Relaxed surfaces of Mg3GeN (Pm-3m)

Miller indices refer to the conventional cell with roughly a = 4.2 Å. A slab's termination, or an adsorbate's site, needn't be the most stable one. Unless it was free, the lattice is the bulk crystal's, which may come from another functional.

A (100) slab with Cl added as an adsorbate (1 Cl, 12 Ge, 36 Mg and 12 N atoms, net moment 2.8 μB), relaxed in r2SCAN with the first 32 atoms held:
61
Lattice="8.4759 0 0 0 8.4759 0 0 0 24.9149" pbc="T T F"
N 2.119 2.119 5.875
N 6.357 2.119 5.875
N 2.119 6.357 5.875
N 6.357 6.357 5.875
Mg 2.119 0 6.013
Mg 6.357 0 6.013
Mg 0 2.119 6.013
Mg 4.238 2.119 6.013
Mg 2.119 4.238 6.013
Mg 6.357 4.238 6.013
Mg 0 6.357 6.013
Mg 4.238 6.357 6.013
Ge 0 0 7.96
Ge 4.238 0 7.96
Mg 2.119 2.119 8.049
Mg 6.357 2.119 8.049
Ge 0 4.238 7.96
Ge 4.238 4.238 7.96
Mg 2.119 6.357 8.049
Mg 6.357 6.357 8.049
Mg 2.119 0 10.148
Mg 6.357 0 10.148
Mg 0 2.119 10.148
N 2.119 2.119 10.148
Mg 4.238 2.119 10.148
N 6.357 2.119 10.148
Mg 2.119 4.238 10.148
Mg 6.357 4.238 10.148
Mg 0 6.357 10.148
N 2.119 6.357 10.148
Mg 4.238 6.357 10.148
N 6.357 6.357 10.148
Mg 6.357 2.172 12.249
Mg 6.357 6.304 12.249
Ge 0.039 0 12.271
Ge 4.199 0 12.271
Mg 2.119 2.118 12.265
Ge 0.001 4.238 12.332
Ge 4.237 4.238 12.332
Mg 2.119 6.358 12.265
Mg 6.357 0 14.133
Mg 4.239 2.055 14.339
Mg 8.474 2.055 14.339
Mg 2.119 4.238 14.26
Mg 4.239 6.421 14.339
Mg 8.474 6.421 14.339
Mg 2.119 0 14.384
N 6.357 2.071 14.377
Mg 6.357 4.238 14.389
N 6.357 6.405 14.377
N 2.119 2.186 14.508
N 2.119 6.29 14.508
Ge 0.074 0 16.55
Ge 4.163 0 16.55
Mg 6.357 1.721 16.481
Mg 6.357 6.755 16.481
Mg 2.119 1.972 16.595
Mg 2.119 6.504 16.595
Ge 5.215 4.238 17.031
Ge 7.499 4.238 17.031
Cl 2.119 4.238 17.675

A (100) slab with Cl added as an adsorbate (1 Cl, 12 Ge, 36 Mg and 12 N atoms, net moment 4.4 μB), relaxed in r2SCAN with the first 28 atoms held:
61
Lattice="8.4759 0 0 0 8.4759 0 0 0 24.9149" pbc="T T F"
Ge 0 0 5.838
Ge 4.238 0 5.838
Ge 0 4.238 5.838
Ge 4.238 4.238 5.838
Mg 2.119 2.119 5.895
Mg 6.357 2.119 5.895
Mg 2.119 6.357 5.895
Mg 6.357 6.357 5.895
N 2.119 2.119 8.006
N 6.357 2.119 8.006
N 2.119 6.357 8.006
N 6.357 6.357 8.006
Mg 2.119 0 8.064
Mg 6.357 0 8.064
Mg 0 2.119 8.064
Mg 4.238 2.119 8.064
Mg 2.119 4.238 8.064
Mg 6.357 4.238 8.064
Mg 0 6.357 8.064
Mg 4.238 6.357 8.064
Ge 0 0 10.148
Ge 4.238 0 10.148
Mg 2.119 2.119 10.148
Mg 6.357 2.119 10.148
Ge 0 4.238 10.148
Ge 4.238 4.238 10.148
Mg 2.119 6.357 10.148
Mg 6.357 6.357 10.148
Mg 2.131 0 12.261
Mg 6.345 0 12.261
Mg 0 2.119 12.303
N 2.118 2.119 12.275
Mg 4.238 2.107 12.261
N 6.357 2.119 12.275
Mg 2.119 4.238 12.303
Mg 6.357 4.238 12.303
Mg 0 6.357 12.303
N 2.118 6.356 12.275
Mg 4.238 6.369 12.261
N 6.357 6.356 12.275
Ge 4.238 0 14.401
Mg 2.166 2.072 14.397
Mg 6.31 2.072 14.397
Ge 0 4.238 14.431
Mg 2.166 6.404 14.397
Mg 6.31 6.404 14.397
Ge 0 0 14.477
Ge 4.238 4.238 14.477
Mg 0 2.116 16.395
Mg 2.122 4.238 16.395
Mg 6.354 4.238 16.395
Mg 0 6.36 16.395
N 2.105 2.133 16.532
N 6.371 2.133 16.532
N 2.105 6.343 16.532
N 6.371 6.343 16.532
Mg 2.174 0 16.6
Mg 6.302 0 16.6
Mg 4.238 2.064 16.6
Mg 4.238 6.412 16.6
Cl 4.238 0 18.253

A (100) slab with Cl added as an adsorbate (1 Cl, 12 Ge, 36 Mg and 12 N atoms, net moment 2.2 μB), relaxed in r2SCAN with the first 32 atoms held:
61
Lattice="8.4759 0 0 0 8.4759 0 0 0 24.9149" pbc="T T F"
N 2.119 2.119 5.875
N 6.357 2.119 5.875
N 2.119 6.357 5.875
N 6.357 6.357 5.875
Mg 2.119 0 6.013
Mg 6.357 0 6.013
Mg 0 2.119 6.013
Mg 4.238 2.119 6.013
Mg 2.119 4.238 6.013
Mg 6.357 4.238 6.013
Mg 0 6.357 6.013
Mg 4.238 6.357 6.013
Ge 0 0 7.96
Ge 4.238 0 7.96
Mg 2.119 2.119 8.049
Mg 6.357 2.119 8.049
Ge 0 4.238 7.96
Ge 4.238 4.238 7.96
Mg 2.119 6.357 8.049
Mg 6.357 6.357 8.049
Mg 2.119 0 10.148
Mg 6.357 0 10.148
Mg 0 2.119 10.148
N 2.119 2.119 10.148
Mg 4.238 2.119 10.148
N 6.357 2.119 10.148
Mg 2.119 4.238 10.148
Mg 6.357 4.238 10.148
Mg 0 6.357 10.148
N 2.119 6.357 10.148
Mg 4.238 6.357 10.148
N 6.357 6.357 10.148
Ge 4.238 0.004 12.258
Mg 2.064 2.133 12.265
Mg 6.412 2.133 12.265
Ge 0 4.236 12.307
Ge 4.238 4.241 12.277
Mg 2.083 6.342 12.263
Mg 6.393 6.342 12.263
Ge 0 8.472 12.351
Mg 4.238 2.163 14.255
Mg 4.238 6.307 14.281
Mg 2.24 8.471 14.288
Mg 6.235 8.471 14.288
Mg 0 2.111 14.429
N 2.102 2.105 14.44
N 6.374 2.105 14.44
Mg 2.119 4.234 14.378
Mg 6.357 4.234 14.378
Mg 0 6.331 14.384
N 2.114 6.375 14.44
N 6.362 6.375 14.44
Mg 2.366 2.076 16.518
Mg 6.11 2.076 16.518
Ge 4.238 4.171 16.527
Mg 2.377 6.325 16.559
Mg 6.099 6.325 16.559
Ge 4.238 8.449 16.561
Ge 0 4.624 16.747
Cl 0 1.126 16.921
Ge 0 6.292 18.287

A (100) slab (12 Ge, 36 Mg and 12 N atoms, net moment 2.2 μB), relaxed in r2SCAN with the first 32 atoms held:
60
Lattice="8.4759 0 0 0 8.4759 0 0 0 24.9149" pbc="T T F"
N 2.119 2.119 5.875
N 6.357 2.119 5.875
N 2.119 6.357 5.875
N 6.357 6.357 5.875
Mg 2.119 0 6.013
Mg 6.357 0 6.013
Mg 0 2.119 6.013
Mg 4.238 2.119 6.013
Mg 2.119 4.238 6.013
Mg 6.357 4.238 6.013
Mg 0 6.357 6.013
Mg 4.238 6.357 6.013
Ge 0 0 7.96
Ge 4.238 0 7.96
Mg 2.119 2.119 8.049
Mg 6.357 2.119 8.049
Ge 0 4.238 7.96
Ge 4.238 4.238 7.96
Mg 2.119 6.357 8.049
Mg 6.357 6.357 8.049
Mg 2.119 0 10.148
Mg 6.357 0 10.148
Mg 0 2.119 10.148
N 2.119 2.119 10.148
Mg 4.238 2.119 10.148
N 6.357 2.119 10.148
Mg 2.119 4.238 10.148
Mg 6.357 4.238 10.148
Mg 0 6.357 10.148
N 2.119 6.357 10.148
Mg 4.238 6.357 10.148
N 6.357 6.357 10.148
Mg 2.119 2.15 12.249
Mg 2.119 6.326 12.249
Ge 0.025 0 12.26
Ge 4.213 0 12.26
Mg 6.357 2.182 12.26
Ge 4.239 4.238 12.346
Ge 8.475 4.238 12.346
Mg 6.357 6.294 12.26
Mg 2.119 0 14.221
Mg 6.357 0 14.185
Mg 4.241 2.043 14.333
Mg 8.473 2.043 14.333
Mg 2.119 4.238 14.252
Mg 4.241 6.433 14.333
Mg 8.473 6.433 14.333
N 6.357 2.1 14.404
N 6.357 6.376 14.404
N 2.119 2.182 14.507
Mg 6.357 4.238 14.464
N 2.119 6.294 14.507
Ge 4.241 0 16.5
Ge 8.473 0 16.5
Mg 2.119 1.669 16.524
Mg 6.357 1.761 16.505
Mg 6.357 6.715 16.505
Mg 2.119 6.807 16.524
Ge 5.202 4.238 17.297
Ge 7.512 4.238 17.297
